Relaxed structures from a DFT study of gaseous SiMe3(NHSiMe3); name: hexamethyldisilazane (HMDS)

They can include metastable forms and fragments. An ion may have rearranged or come apart. Learned potentials proposed many of the starting structures.

The cation of SiMe3(NHSiMe3) (6 C, 19 H, 1 N and 2 Si atoms, charge +1, doublet), relaxed in ωB97X-D3(BJ):
28
pbc="F F F"
Si -0.271 -1.458 -0.791
C 0.691 -1.047 -2.328
H 0.99 -2.003 -2.791
H 1.604 -0.476 -2.11
H 0.086 -0.495 -3.063
C 0.752 -2.187 0.57
H 0.16 -2.342 1.485
H 1.106 -3.176 0.235
H 1.639 -1.586 0.815
C -1.839 -2.383 -1.121
H -2.444 -2.51 -0.21
H -1.594 -3.391 -1.494
H -2.455 -1.891 -1.89
C -0.843 3.07 0.396
Si 0.083 1.505 0.74
C -0.092 0.904 2.491
C 1.827 1.519 0.116
N -0.803 0.201 -0.204
H -1.893 3.01 0.724
H -0.82 3.338 -0.672
H -0.373 3.898 0.952
H 0.356 1.671 3.145
H 0.44 -0.042 2.663
H -1.145 0.786 2.788
H 2.343 0.558 0.25
H 2.386 2.276 0.69
H 1.877 1.809 -0.945
H -1.769 0.442 -0.444
